Relaxed point defects in Te6Si2Ba3 (R-3c)

Each is one defect in a periodic cell, named by the atoms that it adds and removes. Nearby atoms may have rearranged, and its site needn't be the most stable one. Unless it was free, the lattice is the bulk crystal's, which may come from another functional.

One interstitial H atom (Ba18HSi12Te36, charge -1), relaxed in r2SCAN:
67
Lattice="6.6003 11.4321 0 13.2007 0 0 0 0 -17.2525" pbc="T T T"
Te 11.557 5.592 -16.127
Te 15.796 7.165 -16.113
Si 13.222 7.608 -16.088
Te 12.294 10.05 -16.144
Si 6.599 11.418 -16.068
Ba 14.656 3.82 -15.802
Ba 9.215 8.22 -15.825
Ba 15.745 10.753 -15.83
Te 2.375 0.412 -15.403
Te 11.646 1.818 -15.376
Te 5.792 9.149 -15.405
Si 13.206 7.618 -13.608
Te 8.139 1.957 -13.354
Te 4.225 3.415 -13.335
Te 7.445 6.071 -13.321
Ba 10.66 4.443 -12.922
Ba 17.222 7.011 -12.916
Ba 11.721 11.425 -12.94
Si 6.605 3.809 -12.653
Te 10.861 8.012 -12.664
Te 14.717 9.46 -12.664
Te 14.031 5.394 -12.642
Te 12.349 2.242 -10.483
Te 18.287 9.538 -10.47
Te 8.992 11.029 -10.473
Si 6.603 3.793 -10.31
Ba 9.149 0.565 -10.148
Ba 2.543 3.211 -10.142
Ba 8.132 7.594 -10.124
Si 6.609 11.418 -9.805
Te 5.751 1.535 -9.633
Te 8.987 4.175 -9.626
Te 5.08 5.656 -9.607
Te 14.727 5.75 -7.619
Te 10.817 7.228 -7.612
Te 14.057 9.877 -7.609
Si 6.601 11.428 -7.465
Ba 11.701 3.811 -7.202
Ba 17.259 8.22 -7.189
Ba 10.645 10.832 -7.198
Si 13.202 7.618 -6.937
Te 10.816 0.381 -6.802
Te 1.528 1.872 -6.796
Te 7.458 9.174 -6.777
Te 5.086 1.92 -4.741
Te 8.996 3.422 -4.724
Te 5.748 6.059 -4.747
Si 13.205 7.609 -4.595
Ba 2.564 4.386 -4.311
Ba 9.144 7.014 -4.302
Ba 14.719 11.421 -4.303
Si 6.607 3.801 -4.073
Te 12.354 5.354 -3.911
Te 15.586 7.998 -3.904
Te 11.681 9.477 -3.906
Te 14.035 2.256 -1.855
Te 8.131 9.574 -1.873
Te 17.421 11.03 -1.865
Si 6.595 3.798 -1.735
Ba 4.069 0.601 -1.391
Ba 10.633 3.217 -1.369
Ba 5.081 7.607 -1.384
Si 6.597 11.429 -1.162
Te 4.215 4.158 -1.063
Te 8.099 5.683 -1.054
Te 7.475 1.557 -1.049
H 13.226 7.599 -0.324

One interstitial H atom (Ba48HSi32Te96, charge +1), relaxed in r2SCAN:
177
Lattice="-13.2007 7.6214 11.5017 -13.2007 -7.6214 -11.5017 0 -15.2428 11.5017" pbc="T T T"
Si -13.199 -7.624 -9.883
Te -14.728 -9.486 -4.735
Te -10.819 -8.015 -4.734
Te -14.048 -5.366 -4.737
Si -13.196 -15.242 -4.579
Si -19.801 -3.817 -4.58
Si -6.604 -3.809 -4.579
Ba -11.703 -11.431 -4.301
Ba -17.246 -7.013 -4.306
Ba -10.648 -4.422 -4.303
Si -13.199 -7.622 -4.045
Te -14.725 -13.388 -3.873
Te -7.445 -6.063 -3.878
Te -17.428 -3.419 -3.879
Te -8.98 -11.823 -1.851
Te -18.951 -9.175 -1.852
Te -11.672 -1.864 -1.853
Si -13.202 -7.62 -1.703
Ba -15.758 -10.818 -1.436
Ba -9.154 -8.236 -1.433
Ba -14.692 -3.809 -1.439
Te -12.355 -9.878 -1.02
Te -15.583 -7.224 -1.025
Te -11.668 -5.757 -1.022
H 0.001 -0.001 0
Te -14.724 -17.134 1.03
Te -10.816 -15.634 1.024
Te -14.051 -13.002 1.006
Te -21.326 -5.68 1.02
Te -8.117 -5.67 1.009
Te -17.428 -4.198 1.01
Te -4.199 -4.19 1.034
Te -7.452 -1.556 1.019
Te -20.669 -1.546 1.029
Si -19.799 -11.433 1.171
Si -6.602 -11.431 1.171
Si -13.201 -0.003 1.171
Ba -17.249 -14.632 1.434
Ba -10.648 -12.032 1.439
Ba -18.293 -7.628 1.44
Ba -5.105 -7.624 1.437
Ba -10.658 -3.207 1.437
Ba -17.244 -0.612 1.436
Ba -11.665 -19.011 1.475
Ba -23.827 -3.256 1.467
Ba -4.1 -0.6 1.473
Si -13.199 -15.249 1.704
Si -19.802 -3.809 1.703
Si -6.593 -3.81 1.704
Te -14.723 -20.97 1.911
Te -7.453 -13.688 1.855
Te -17.417 -11.047 1.854
Te -21.328 -9.568 1.857
Te -8.126 -9.563 1.856
Te -14.057 -2.258 1.856
Te -0.88 -2.272 1.907
Te -23.993 0.365 1.905
Te -10.821 0.389 1.855
Te -8.978 -19.46 3.906
Te -18.949 -16.789 3.906
Te -11.675 -9.489 3.898
Te -15.582 -8.009 3.899
Te -2.385 -8.013 3.903
Te -25.566 -5.357 3.906
Te -12.346 -5.365 3.897
Te -18.268 1.943 3.902
Te -5.057 1.957 3.903
Si -13.201 -15.24 4.046
Si -19.799 -3.813 4.045
Si -6.606 -3.81 4.046
Ba -9.151 -15.847 4.317
Ba -14.697 -11.423 4.306
Ba -22.349 -7.016 4.313
Ba -9.163 -7.015 4.308
Ba -15.744 -4.426 4.31
Ba -8.102 -0.002 4.311
Ba -15.764 -18.4 4.375
Ba -2.583 -4.451 4.379
Ba -21.254 -0.012 4.374
Si -13.201 -7.62 4.58
Te -12.349 -17.499 4.732
Te -15.581 -14.837 4.726
Te -11.672 -13.376 4.727
Te -18.951 -6.068 4.729
Te -5.766 -6.072 4.732
Te -22.184 -3.423 4.726
Te -8.985 -3.417 4.726
Te -18.26 -1.954 4.727
Te -5.074 -1.942 4.731
Te -21.327 -13.302 6.772
Te -8.139 -13.29 6.774
Te -17.416 -11.826 6.777
Te -4.216 -11.82 6.774
Te -20.635 -9.172 6.771
Te -7.45 -9.176 6.773
Te -14.73 -1.867 6.775
Te -10.82 -0.407 6.775
Te -14.052 2.256 6.77
Si -13.201 -7.622 6.922
Ba -5.146 -15.231 7.129
Ba -23.818 -10.794 7.125
Ba -10.636 3.157 7.126
Ba -18.298 -15.241 7.191
Ba -10.656 -10.818 7.192
Ba -17.239 -8.228 7.193
Ba -4.053 -8.228 7.189
Ba -11.705 -3.821 7.196
Ba -17.25 0.604 7.185
Si -19.795 -11.434 7.456
Si -6.601 -11.43 7.457
Si -13.2 -0.004 7.456
Te -21.342 -17.2 7.599
Te -8.132 -17.186 7.6
Te -14.055 -9.878 7.604
Te -0.835 -9.888 7.595
Te -24.015 -7.231 7.598
Te -10.819 -7.234 7.603
Te -14.727 -5.754 7.604
Te -7.452 1.546 7.596
Te -17.422 4.218 7.596
Te -15.58 -15.632 9.646
Te -2.407 -15.608 9.596
Te -25.519 -12.973 9.597
Te -12.343 -12.985 9.646
Te -18.275 -5.68 9.646
Te -5.073 -5.676 9.644
Te -8.984 -4.197 9.648
Te -18.948 -1.555 9.647
Te -11.676 5.727 9.587
Si -19.806 -11.433 9.798
Si -6.598 -11.435 9.799
Si -13.202 0.006 9.798
Ba -22.298 -14.643 10.03
Ba -2.572 -11.988 10.034
Ba -14.735 3.768 10.027
Ba -9.155 -14.631 10.066
Ba -15.743 -12.035 10.065
Ba -21.296 -7.619 10.064
Ba -8.108 -7.616 10.061
Ba -15.753 -3.211 10.062
Ba -9.152 -0.613 10.068
Si -13.2 -15.24 10.331
Si -19.8 -3.812 10.33
Si -6.602 -3.811 10.33
Te -18.947 -13.687 10.483
Te -5.729 -13.697 10.474
Te -22.201 -11.053 10.47
Te -8.972 -11.048 10.492
Te -18.284 -9.571 10.493
Te -5.075 -9.564 10.481
Te -12.35 -2.242 10.497
Te -15.584 0.391 10.478
Te -11.676 1.89 10.47
Te -14.732 -9.486 12.524
Te -10.818 -8.019 12.526
Te -14.046 -5.365 12.521
Ba -11.708 -11.434 12.94
Ba -17.247 -7.007 12.935
Ba -10.643 -4.426 12.938
Si -13.199 -7.623 13.204
Te -14.728 -13.379 13.354
Te -7.449 -6.069 13.354
Te -17.421 -3.419 13.353
Te -8.972 -11.824 15.379
Te -18.955 -9.18 15.38
Te -11.676 -1.857 15.377
Si -13.201 -7.62 15.547
Ba -15.753 -10.82 15.805
Ba -9.154 -8.23 15.808
Ba -14.698 -3.813 15.802
Si -19.796 -11.433 16.082
Si -6.6 -11.425 16.081
Si -13.205 -0.001 16.081
Te -12.353 -9.877 16.238
Te -15.581 -7.229 16.235
Te -11.672 -5.756 16.237
Si -13.201 -7.62 21.385

One interstitial H atom (Ba48HSi32Te96, atomic moments summing to 0.5 μB), relaxed in r2SCAN:
177
Lattice="-13.2007 7.6214 11.5017 -13.2007 -7.6214 -11.5017 0 -15.2428 11.5017" pbc="T T T"
Si -13.197 -7.618 -10.335
Te -14.748 -9.498 -4.735
Te -10.835 -8.016 -4.739
Te -14.061 -5.367 -4.746
Si -13.195 -15.247 -4.58
Si -19.801 -3.806 -4.582
Si -6.601 -3.811 -4.579
Ba -11.704 -11.437 -4.309
Ba -17.255 -7.012 -4.349
Ba -10.655 -4.42 -4.32
Si -13.217 -7.625 -4.061
Te -14.725 -13.389 -3.879
Te -7.453 -6.067 -3.895
Te -17.419 -3.423 -3.904
Te -8.988 -11.829 -1.852
Te -18.951 -9.175 -1.865
Te -11.675 -1.853 -1.875
Si -13.221 -7.623 -1.719
Ba -14.707 -3.805 -1.45
Ba -15.759 -10.823 -1.437
Ba -9.168 -8.227 -1.433
Te -12.367 -9.878 -1.026
Te -15.602 -7.227 -1.042
Te -11.697 -5.753 -1.045
H -6.593 -3.812 -0.257
Te -14.728 -17.111 1.022
Te -10.818 -15.639 1.025
Te -14.05 -12.987 1.019
Te -21.33 -5.678 1.022
Te -17.42 -4.203 1.023
Te -20.65 -1.553 1.019
Te -8.202 -5.822 1.092
Te -4.054 -4.196 1.095
Te -7.537 -1.42 1.088
Si -19.801 -11.433 1.16
Si -6.598 -11.44 1.167
Si -13.206 -0.001 1.165
Si -6.597 -3.814 1.262
Ba -11.705 -19.056 1.44
Ba -17.246 -14.635 1.433
Ba -10.648 -12.046 1.434
Ba -18.304 -7.621 1.439
Ba -5.09 -7.617 1.403
Ba -23.846 -3.201 1.43
Ba -10.647 -3.218 1.394
Ba -17.248 -0.61 1.436
Ba -4.062 -0.602 1.4
Si -13.199 -15.244 1.705
Si -19.801 -3.811 1.704
Te -7.45 -13.698 1.85
Te -17.421 -11.044 1.849
Te -14.052 -2.261 1.845
Te -14.729 -20.998 1.85
Te -21.328 -9.568 1.85
Te -8.127 -9.581 1.864
Te -0.843 -2.251 1.858
Te -24.017 0.392 1.853
Te -10.829 0.391 1.857
Si -6.601 -3.811 3.773
Te -8.981 -19.442 3.897
Te -18.952 -16.791 3.899
Te -11.678 -9.494 3.897
Te -15.585 -8.013 3.896
Te -2.375 -8.011 3.894
Te -25.542 -5.365 3.9
Te -12.353 -5.369 3.895
Te -18.275 1.944 3.895
Te -5.077 1.951 3.888
Si -13.201 -15.243 4.046
Si -19.803 -3.81 4.046
Ba -15.754 -18.443 4.307
Ba -9.152 -15.852 4.316
Ba -14.697 -11.432 4.31
Ba -22.352 -7.011 4.313
Ba -9.156 -7.028 4.345
Ba -15.755 -4.421 4.31
Ba -21.299 0.003 4.31
Ba -8.109 0.013 4.34
Ba -2.538 -4.417 4.35
Si -13.203 -7.624 4.578
Te -5.762 -6.041 4.585
Te -8.953 -3.422 4.579
Te -5.089 -1.969 4.582
Te -12.352 -17.501 4.729
Te -15.582 -14.851 4.727
Te -11.671 -13.377 4.729
Te -18.952 -6.067 4.73
Te -22.184 -3.415 4.727
Te -18.272 -1.944 4.725
Te -21.329 -13.298 6.772
Te -8.123 -13.284 6.759
Te -17.419 -11.827 6.774
Te -4.215 -11.816 6.759
Te -20.65 -9.176 6.77
Te -7.447 -9.155 6.763
Te -14.724 -1.876 6.757
Te -10.802 -0.407 6.767
Te -14.041 2.242 6.757
Si -13.206 -7.625 6.92
Ba -18.303 -15.244 7.194
Ba -5.101 -15.24 7.183
Ba -23.849 -10.825 7.188
Ba -10.651 -10.823 7.186
Ba -17.25 -8.23 7.19
Ba -4.044 -8.227 7.158
Ba -11.702 -3.82 7.161
Ba -17.246 0.604 7.179
Ba -10.646 3.202 7.19
Si -6.594 -11.417 7.44
Si -13.19 -0.015 7.44
Si -19.8 -11.433 7.456
Te -21.33 -17.184 7.605
Te -8.127 -17.188 7.612
Te -14.057 -9.882 7.602
Te -0.852 -9.881 7.598
Te -24.014 -7.235 7.602
Te -10.828 -7.233 7.615
Te -14.729 -5.755 7.602
Te -7.446 1.559 7.612
Te -17.421 4.198 7.609
Te -15.586 -15.626 9.646
Te -2.373 -15.635 9.636
Te -25.544 -12.985 9.646
Te -18.276 -5.681 9.644
Te -5.073 -5.677 9.633
Te -8.981 -4.2 9.635
Te -18.959 -1.559 9.637
Te -11.665 5.755 9.646
Te -12.354 -12.975 9.65
Si -19.802 -11.432 9.798
Si -6.594 -11.415 9.781
Si -13.192 -0.016 9.782
Ba -22.352 -14.632 10.064
Ba -9.143 -14.624 10.062
Ba -15.757 -12.041 10.068
Ba -2.546 -12.036 10.059
Ba -21.297 -7.623 10.061
Ba -8.094 -7.617 10.062
Ba -15.753 -3.212 10.056
Ba -9.153 -0.615 10.068
Ba -14.696 3.797 10.061
Si -13.204 -15.236 10.325
Si -19.805 -3.815 10.327
Si -6.6 -3.811 10.318
Te -18.953 -13.689 10.484
Te -5.739 -13.67 10.458
Te -22.183 -11.04 10.479
Te -8.974 -11.027 10.471
Te -18.273 -9.566 10.481
Te -5.062 -9.551 10.463
Te -12.346 -2.275 10.464
Te -15.573 0.37 10.456
Te -11.667 1.853 10.472
Te -14.729 -9.49 12.525
Te -10.818 -8.016 12.526
Te -14.05 -5.367 12.521
Ba -11.705 -11.433 12.939
Ba -17.247 -7.011 12.934
Ba -10.65 -4.421 12.938
Si -13.2 -7.623 13.207
Te -7.45 -6.068 13.349
Te -17.418 -3.424 13.349
Te -14.733 -13.377 13.357
Te -8.986 -11.812 15.4
Te -18.95 -9.176 15.4
Te -11.67 -1.867 15.398
Si -13.201 -7.622 15.549
Ba -15.753 -10.826 15.815
Ba -9.156 -8.231 15.818
Ba -14.696 -3.81 15.806
Si -19.802 -11.432 16.083
Si -6.602 -11.428 16.079
Si -13.198 0 16.08
Te -12.353 -9.88 16.235
Te -15.583 -7.229 16.226
Te -11.673 -5.755 16.231
Si -13.196 -7.622 21.828
